Relaxed surfaces of NiTiTeO6 (P42nm)

Miller indices refer to the conventional cell with roughly a = 4.6 Å, c = 9.0 Å. A slab's termination, or an adsorbate's site, needn't be the most stable one. Unless it was free, the lattice is the bulk crystal's, which may come from another functional.

A (110) slab (16 Ni, 96 O, 16 Te and 16 Ti atoms), relaxed in r2SCAN:
144
Lattice="8.9605 0 0 0 13.1066 0 0 0 27.2133" pbc="T T F"
O 1.511 3.276 7.317
O 4.47 3.277 7.342
O 1.511 9.83 7.317
O 4.47 9.83 7.342
O 7.359 3.277 7.379
O 7.359 9.83 7.379
Ti 2.842 3.276 8.349
Ti 2.842 9.83 8.349
O 2.883 1.231 8.546
Te 5.935 3.277 8.542
O 2.883 5.323 8.546
O 2.883 7.784 8.546
Te 5.935 9.83 8.542
O 2.883 11.876 8.546
O 8.958 1.215 8.57
O 6.023 1.265 8.58
Ni 8.928 3.277 8.585
O 6.023 5.289 8.581
O 8.958 5.338 8.571
O 6.023 7.818 8.58
O 8.958 7.768 8.57
Ni 8.928 9.83 8.585
O 6.023 11.842 8.581
O 8.958 11.891 8.571
Te 1.463 0 8.828
Ni 4.454 0 8.828
Te 1.463 6.553 8.828
Ni 4.454 6.553 8.828
Ti 7.344 0 8.896
Ti 7.344 6.553 8.896
O 1.531 3.277 9.949
O 4.561 3.276 9.856
O 1.531 9.831 9.949
O 4.561 9.83 9.856
O 7.361 3.277 9.97
O 7.361 9.83 9.97
O 1.528 0 10.684
O 7.402 0.001 10.719
O 1.528 6.554 10.684
O 7.402 6.554 10.719
O 4.513 0 10.808
O 4.513 6.554 10.808
Te 1.51 3.277 11.84
Ni 4.519 3.277 11.839
Ti 7.421 3.277 11.841
Te 1.51 9.831 11.84
Ni 4.519 9.83 11.839
Ti 7.421 9.83 11.841
O 0.028 2.041 11.942
O 2.923 1.97 11.914
O 0.028 4.514 11.942
O 2.923 4.585 11.914
O 2.923 8.523 11.914
O 0.028 8.594 11.942
O 0.028 11.067 11.942
O 2.923 11.138 11.914
O 6.045 1.919 11.979
O 6.045 4.635 11.978
O 6.045 8.472 11.979
O 6.045 11.188 11.978
Ni 0.028 0 12.057
Ti 2.935 0.001 12.088
Te 5.967 0 12.07
Ni 0.028 6.554 12.057
Ti 2.935 6.554 12.088
Te 5.967 6.553 12.07
O 4.478 0 13.284
O 7.407 0 13.296
O 4.478 6.554 13.284
O 7.407 6.554 13.296
O 1.587 0.001 13.386
O 1.587 6.554 13.386
O 1.587 3.277 13.827
O 1.587 9.83 13.827
O 4.479 3.277 13.93
O 7.407 3.277 13.918
O 4.479 9.83 13.93
O 7.407 9.83 13.918
Ti 2.935 3.277 15.126
Te 5.967 3.277 15.143
Ti 2.935 9.831 15.126
Te 5.967 9.83 15.143
O 6.045 1.359 15.235
Ni 0.028 3.277 15.157
O 6.045 5.195 15.235
O 6.045 7.912 15.235
Ni 0.028 9.83 15.157
O 6.045 11.749 15.235
O 0.028 1.237 15.272
O 2.923 1.308 15.299
O 2.923 5.246 15.299
O 0.028 5.317 15.272
O 0.028 7.79 15.272
O 2.923 7.861 15.299
O 2.923 11.8 15.299
O 0.028 11.871 15.272
Te 1.51 0.001 15.373
Ni 4.519 0 15.374
Ti 7.421 0 15.373
Te 1.51 6.554 15.373
Ni 4.519 6.553 15.374
Ti 7.421 6.553 15.373
O 4.513 3.277 16.406
O 4.513 9.83 16.406
O 1.529 3.276 16.53
O 7.402 3.277 16.495
O 1.529 9.83 16.53
O 7.402 9.83 16.495
O 7.361 -0.001 17.244
O 7.361 6.553 17.244
O 1.531 0 17.264
O 1.531 6.554 17.264
O 4.561 -0.001 17.358
O 4.561 6.552 17.358
Ti 7.344 3.276 18.318
Ti 7.344 9.829 18.318
Te 1.463 3.276 18.385
Ni 4.454 3.276 18.385
Te 1.463 9.829 18.385
Ni 4.454 9.829 18.385
Ni 8.928 0 18.628
O 6.023 2.011 18.632
O 8.958 2.061 18.643
O 6.024 4.541 18.633
O 8.959 4.491 18.643
Ni 8.928 6.553 18.628
O 6.023 8.565 18.632
O 8.958 8.614 18.643
O 8.959 11.044 18.643
O 6.024 11.094 18.633
Te 5.935 -0.001 18.672
O 2.883 2.045 18.668
O 2.883 4.507 18.668
Te 5.935 6.553 18.672
O 2.883 8.599 18.668
O 2.883 11.06 18.668
Ti 2.841 -0.001 18.865
Ti 2.841 6.552 18.865
O 7.36 0 19.834
O 7.36 6.553 19.834
O 1.511 -0.001 19.896
O 4.47 0 19.872
O 1.511 6.553 19.896
O 4.47 6.553 19.872

A (100) slab (8 Ni, 48 O, 8 Te and 8 Ti atoms), relaxed in r2SCAN:
72
Lattice="4.6339 0 0 0 8.9605 0 0 0 32.816" pbc="T T F"
O 3.961 1.545 7.313
O 4.036 7.316 7.257
O 3.873 4.488 7.359
Ti 4.423 2.864 8.262
Te 4.594 5.937 8.349
Ni 4.626 8.909 8.323
O 1.06 4.543 9.033
O 1.026 1.519 9.131
O 1.038 7.361 9.164
O 3.226 2.916 9.722
O 3.326 6.027 9.736
O 3.21 0.005 9.774
Te 2.258 1.487 10.578
Ni 2.292 4.508 10.616
Ti 2.299 7.417 10.638
O 1.392 0.008 11.462
O 1.332 2.909 11.478
O 1.322 6.039 11.552
O 3.613 1.558 11.98
O 3.683 7.387 12.049
O 3.715 4.494 12.081
Ni 4.593 0.014 12.933
Ti 4.586 2.909 12.912
Te 4.61 5.967 12.944
O 0.851 4.486 13.794
O 0.895 7.39 13.844
O 0.923 1.557 13.858
O 3.204 2.907 14.338
O 3.246 6.034 14.318
O 3.161 0.014 14.383
Te 2.281 1.492 15.242
Ni 2.284 4.491 15.249
Ti 2.285 7.395 15.256
O 1.405 0.016 16.111
O 1.361 2.908 16.15
O 1.326 6.035 16.195
O 3.642 1.555 16.621
O 3.722 4.496 16.705
O 3.678 7.389 16.666
Ni 4.601 0.011 17.567
Ti 4.602 2.915 17.56
Te 4.598 5.972 17.574
O 0.844 4.494 18.433
O 0.929 1.553 18.498
O 0.887 7.388 18.478
O 3.168 0.006 19.022
O 3.212 2.91 18.972
O 3.24 6.037 18.958
Te 2.293 1.487 19.872
Ni 2.276 4.494 19.883
Ti 2.269 7.389 19.904
O 1.399 0.014 20.735
O 1.367 2.907 20.767
O 1.296 6.039 20.836
O 3.639 1.559 21.264
O 3.649 7.39 21.338
O 3.709 4.489 21.354
Ni 4.609 0.028 22.2
Ti 4.616 2.937 22.178
Te 4.575 5.967 22.238
O 0.893 4.486 23.042
O 1.009 1.546 23.08
O 0.909 7.396 23.094
O 3.355 2.881 23.652
O 3.343 6 23.685
O 3.377 0.062 23.783
Te 2.277 1.456 24.467
Ni 2.309 4.428 24.493
Ti 2.106 7.344 24.554
O 1.556 0.007 25.457
O 1.644 6.025 25.503
O 1.719 2.836 25.559

A (210) slab (12 Ni, 72 O, 12 Te and 12 Ti atoms, net moment 0.8 μB), relaxed in r2SCAN with the first 45 atoms held:
108
Lattice="8.9605 0 0 0 10.3617 0 0 0 27.7948" pbc="T T F"
O 7.382 5.808 11.541
O 4.488 5.827 11.598
Te 1.484 9.325 11.731
Ni 4.485 9.325 11.731
Ti 7.391 9.325 11.731
O 4.488 2.462 11.864
O 7.382 2.481 11.921
O 1.548 2.497 11.968
O 2.901 8.099 12.14
O 0.007 8.156 12.121
O 6.028 8.053 12.156
Ni 0.005 6.217 12.767
Ti 2.911 6.217 12.767
Te 5.965 6.217 12.767
O 0.007 4.278 13.414
O 2.901 4.335 13.395
O 6.028 4.381 13.379
O 1.548 9.937 13.567
O 7.382 9.953 13.613
O 4.488 9.972 13.671
Te 1.484 3.109 13.804
Ni 4.485 3.109 13.804
Ti 7.391 3.109 13.804
O 4.488 6.607 13.937
O 1.548 6.641 14.04
O 7.382 6.626 13.994
O 6.028 1.836 14.228
O 0.007 1.939 14.193
O 2.901 1.882 14.212
Ni 0.005 0 14.84
Ti 2.911 0 14.84
Te 5.965 0 14.84
O 0.007 8.422 15.486
O 2.901 8.48 15.467
O 6.028 8.526 15.452
O 1.548 3.72 15.639
O 7.382 3.736 15.686
O 4.488 3.755 15.743
Te 1.484 7.253 15.876
Ni 4.485 7.253 15.876
Ti 7.391 7.253 15.876
O 4.488 0.39 16.009
O 1.548 0.424 16.113
O 7.382 0.409 16.066
O 0.007 6.084 16.266
O 4.469 8.175 7.411
O 7.364 8.312 7.455
O 1.424 8.117 7.554
Ti 2.865 8.105 8.523
Te 5.921 8.153 8.629
Ni 8.872 8.297 8.713
O 5.964 6.308 9.018
O 3.05 6.391 9.153
O 8.703 6.371 9.161
O 4.481 1.577 9.495
Te 1.535 5.06 9.521
O 7.471 1.638 9.609
O 1.35 1.725 9.642
Ni 4.514 5.16 9.759
Ti 7.488 5.184 9.809
O 4.556 8.758 9.809
O 5.996 3.888 9.913
O 1.479 8.744 9.878
O 7.369 8.678 9.88
O 3.024 3.9 10.008
O 8.815 3.971 10.111
Ti 2.875 1.99 10.496
Te 5.919 2.055 10.634
Ni 8.889 2.078 10.798
O 2.908 0.152 11.33
O 8.949 0.132 11.427
O 6.037 0.217 11.363
O 1.595 5.769 11.382
O 2.919 6.021 16.27
O 6.021 5.961 16.293
Te 5.96 4.148 16.905
Ni 0.008 4.164 16.896
Ti 2.918 4.223 16.881
O 6.032 2.318 17.617
O 0.025 2.28 17.697
O 2.885 2.313 17.659
O 1.52 7.884 17.702
O 7.388 7.866 17.734
Ti 7.337 0.93 17.829
O 4.554 7.928 17.793
Te 1.473 1.042 17.868
Ni 4.45 1.05 17.875
O 4.477 4.517 18.082
O 7.384 4.529 18.122
O 1.539 4.601 18.157
O 6.014 10.259 18.449
O 8.948 10.309 18.415
O 2.893 10.344 18.523
Ni 8.918 8.254 18.979
Te 5.938 8.215 19.079
Ti 2.845 8.333 19.238
O 2.885 6.427 19.73
O 5.985 6.407 19.729
O 0.03 6.409 19.807
Ti 7.314 4.959 19.981
Ni 4.413 5.133 20.01
Te 1.443 5.151 19.976
O 1.45 8.731 20.136
O 7.408 8.707 20.12
O 4.476 8.713 20.181
O 8.949 4.047 20.517
O 6.018 4.066 20.607
O 2.805 4.108 20.673
